Relaxed structures from a DFT study of an O vacancy near the interface of amorphous Al2O3 on amorphous In3GaZn2O8

They can include metastable forms and reference structures, such as a clean host or a free molecule. Learned potentials proposed many of the starting structures, and made any amorphous part.

A reaction's end (Al52Ga10H2In30O157Zn20, charge +2), relaxed in HSE06:
271
Lattice="11 0 0 0 11 0 0 0 26.1985" pbc="T T T"
O 0.317 10.04 0.219
O 7.529 9.442 0.274
In 8.234 3.5 0.393
O 5.419 7.123 0.371
In 2.564 3.721 0.629
Zn 3.604 0.318 0.738
Zn 6.897 0.212 0.767
O 9.188 5.172 0.988
Ga 5.706 5.285 0.977
O 6.038 3.229 1.107
In 3.426 7.438 1.107
O 1.294 7.691 1.145
In 9.383 9.081 1.092
O 3.848 5.195 1.395
In 0.07 5.99 1.414
Zn 0.067 2.392 1.612
O 9.198 2.241 1.695
O 3.268 9.655 1.732
O 3.308 2.019 1.889
Zn 1.333 9.705 1.951
O 1.036 3.963 2.272
O 5.855 0.134 2.412
O 9.46 7.464 2.401
O 0.876 0.779 2.572
O 8.865 10.487 2.591
In 5.377 2.136 2.734
O 6.492 5.726 2.676
Zn 8.434 5.72 2.7
O 3.937 7.248 3.138
Zn 4.128 5.149 3.393
Ga 10.337 0.08 3.502
Ga 2.363 1.532 3.459
Zn 8.894 2.7 3.527
O 0.571 6.489 3.619
O 0.245 9.422 3.628
In 4.259 9.445 3.563
O 7.173 1.956 3.931
O 9.425 4.498 4.002
Ga 10.198 7.718 4.107
In 7.258 10.7 4.133
O 4.737 3.485 4.157
O 6.131 8.938 4.181
O 3.519 0.333 4.285
In 0.644 4.425 4.309
Zn 2.325 7.08 4.276
O 10.045 1.469 4.622
In 6.403 6.907 4.554
O 2.676 5.251 4.824
O 1.778 2.567 4.874
O 8.517 7.133 4.99
O 2.947 8.676 5.214
Zn 1.184 9.459 5.364
In 6.325 2.877 5.594
O 8.793 10.167 5.603
O 6.835 4.987 5.66
O 10.811 8.098 5.896
Zn 4.331 0.522 6.023
O 6.35 0.506 5.989
In 8.94 5.005 6.027
In 3.127 3.856 6.19
O 0.083 4.837 6.292
O 5.201 6.966 6.282
In 9.133 1.04 6.476
Zn 1.167 1.557 6.489
O 4.542 2.398 6.615
O 8.129 2.954 6.755
In 8.837 8.402 6.81
O 1.203 10.629 6.842
Zn 0.353 6.569 7.053
In 3.871 8.253 7.097
Zn 5.849 5.461 7.3
O 10.625 1.88 7.549
O 9.316 6.434 7.628
O 4.312 10.31 7.608
O 2.135 2.805 7.726
O 1.753 7.767 7.865
O 7.171 8.793 8.006
In 6.427 10.792 7.999
O 4.172 4.707 8.094
Ga 0.884 9.464 8.191
O 8.341 0.574 8.416
In 4.022 2.546 8.695
In 7.786 2.777 8.845
O 10.151 9.184 8.838
O 6.82 4.837 8.94
O 5.955 1.705 8.973
In 0.383 2.994 9.048
Zn 8.639 5.612 9.245
O 4.337 8.021 9.186
O 9.471 3.858 9.686
Zn 2.263 7.526 9.805
In 6.519 8.117 9.839
O 1.772 9.707 9.799
In 3.874 10.12 9.769
O 3.236 1.124 10.046
In 4.822 5.238 10.045
In 9.281 0.074 10.17
O 5.978 10.123 10.26
O 1.783 3.707 10.383
O 8.486 7.188 10.442
Ga 10.133 8.063 10.37
O 10.813 1.397 10.47
O 0.524 6.922 10.63
Zn 1.455 0.433 10.713
O 4.634 3.285 10.716
O 8.001 1.722 10.91
Zn 6.03 1.869 11.011
O 3.204 6.321 11.04
O 5.984 6.562 11.19
Ga 2.975 2.699 11.502
O 9.814 9.513 11.567
In 9.377 2.987 11.788
In 1.459 5.298 11.767
O 3.61 9.486 11.93
Zn 7.843 6.387 12.195
Zn 5.456 10.338 12.263
O 2.066 1.301 12.36
In 4.435 7.476 12.351
O 10.841 4.191 12.517
O 5.423 1.183 12.725
O 3.001 4.08 12.744
O 8.018 4.504 12.684
O 6.091 8.667 12.857
H 5.016 4.547 13.156
Ga 9.894 8.899 13.344
H 5.664 4.843 13.398
O 10.044 1.618 13.469
O 8.572 7.602 13.576
Ga 0.875 1.445 13.712
O 0.616 8.31 13.696
In 2.446 9.464 13.664
O 3.321 7.536 14.032
Al 0.037 4.237 14.249
O 1.178 5.56 14.228
Ga 6.092 1.391 14.389
Al 7.949 4.194 14.399
Zn 2.981 4.369 14.542
O 7.574 2.483 14.601
In 7.065 8.729 14.638
O 1.299 10.918 14.616
O 1.097 2.931 14.792
O 9.39 9.918 14.846
Al 0.843 7.093 14.982
O 6.527 10.704 15.039
O 9.55 4.551 15.166
In 9.18 1.106 15.316
O 7.235 5.545 15.365
O 3.107 9.411 15.722
O 10.277 7.288 15.812
O 3.985 5.762 15.885
Al 3.635 7.651 15.879
O 5.62 7.66 15.925
O 5.258 1.614 16.057
Al 8.823 6.282 16.069
O 1.931 6.99 16.331
Al 9.81 8.962 16.319
Al 1.859 10.519 16.323
O 2.979 3.587 16.392
Al 5.697 5.82 16.367
Al 1.256 2.676 16.645
O 8.13 8.178 16.592
O 10.446 2.173 16.691
Al 6.261 0.26 16.834
Al 2.362 5.313 16.848
O 8.097 0.354 16.943
O 2.073 1.148 16.905
Al 4.509 2.887 17.046
O 0.308 9.716 16.968
O 0.68 4.413 17.079
O 5.717 4.173 17.194
Al 9.851 3.775 17.31
Al 6.499 8.185 17.508
O 5.553 9.781 17.466
O 8.147 3.023 17.637
O 8.913 5.328 17.558
O 6.577 6.355 17.946
O 3.897 7.729 17.925
Al 7.285 4.52 18.036
O 2.594 10.243 18.213
Al 8.049 1.441 18.332
Al 4.098 9.394 18.375
O 4.059 2.131 18.537
O 6.369 1.021 18.637
O 2.567 5.359 18.581
Al 0.863 9.611 18.712
Al 2.503 1.129 18.769
O 1.397 2.616 18.774
Al 1.103 4.416 19.15
Al 2.804 7.006 19.125
O 10.188 3.555 19.151
O 1.38 8.017 19.28
O 6.796 8.45 19.251
O 10.172 9.11 19.284
O 0.773 0.257 19.528
O 9.289 0.975 19.476
Al 10.86 1.916 19.531
O 0.042 5.791 19.498
Al 7.199 6.75 19.706
O 7.507 4.723 19.816
Al 5.079 1.545 19.898
Al 9.429 5.064 19.952
Al 10.65 7.461 19.955
O 8.905 6.819 20.059
O 4.494 9.404 20.12
Al 9.429 10.364 20.242
O 3.356 0.825 20.43
Al 6.273 9.696 20.449
O 3.5 6.748 20.733
O 5.902 2.834 20.946
O 1.803 4.298 20.938
O 5.98 6.318 20.923
O 7.937 10.041 21.001
O 5.793 0.376 21.139
O 0.396 1.931 21.261
Al 6.178 4.577 21.292
Al 0.867 0.216 21.445
Al 3.64 10.32 21.438
O 1.915 9.799 21.493
O 9.823 4.64 21.632
Al 2.898 5.44 21.722
O 0.077 7.44 21.68
O 10.312 10.464 21.742
Al 4.894 7.445 21.802
O 6.142 8.745 22.039
Al 1.314 3.09 22.116
Al 6.552 1.653 22.221
O 4.33 4.534 22.282
Al 1.624 8.158 22.405
Al 0.06 5.763 22.538
O 3.524 8.449 22.611
O 8.173 2.312 22.68
Al 7.574 9.567 22.658
O 7.165 4.828 22.82
O 1.84 6.317 22.831
O 2.691 2.377 23.006
Al 8.82 4.123 22.998
O 4.002 10.956 23.165
O 0.969 0.398 23.394
O 0.601 4.057 23.352
Al 10.421 10.012 23.428
O 7.037 0.083 23.499
Al 4.116 3.281 23.485
O 8.963 8.899 23.497
O 5.55 2.251 23.641
O 5.058 6.727 23.58
Al 2.617 0.793 23.811
O 9.736 5.864 23.766
O 0.702 8.818 23.882
Al 6.466 5.81 24.129
Al 8.553 1.531 24.245
Al 4.074 8.07 24.234
Al 5.404 10.917 24.272
Al 9.189 7.367 24.423
O 9.818 0.328 24.576
O 9.338 3.338 24.62
O 7.468 7.135 24.793
O 5.337 9.206 24.816
Al 0.067 3.802 24.983
O 3.985 3.344 25.265
Al 0.525 0.563 25.354
O 2.763 8.015 25.356
O 2.346 0.497 25.486
O 6.423 4.646 25.462
O 7.436 1.8 25.613
Al 5.676 2.597 25.553
Al 0.953 8.389 25.632
O 5.176 0.78 25.818
O 10.202 7.748 25.803
Al 6.49 8.252 25.779
O 0.503 2.287 25.856
O 0.991 4.912 25.986
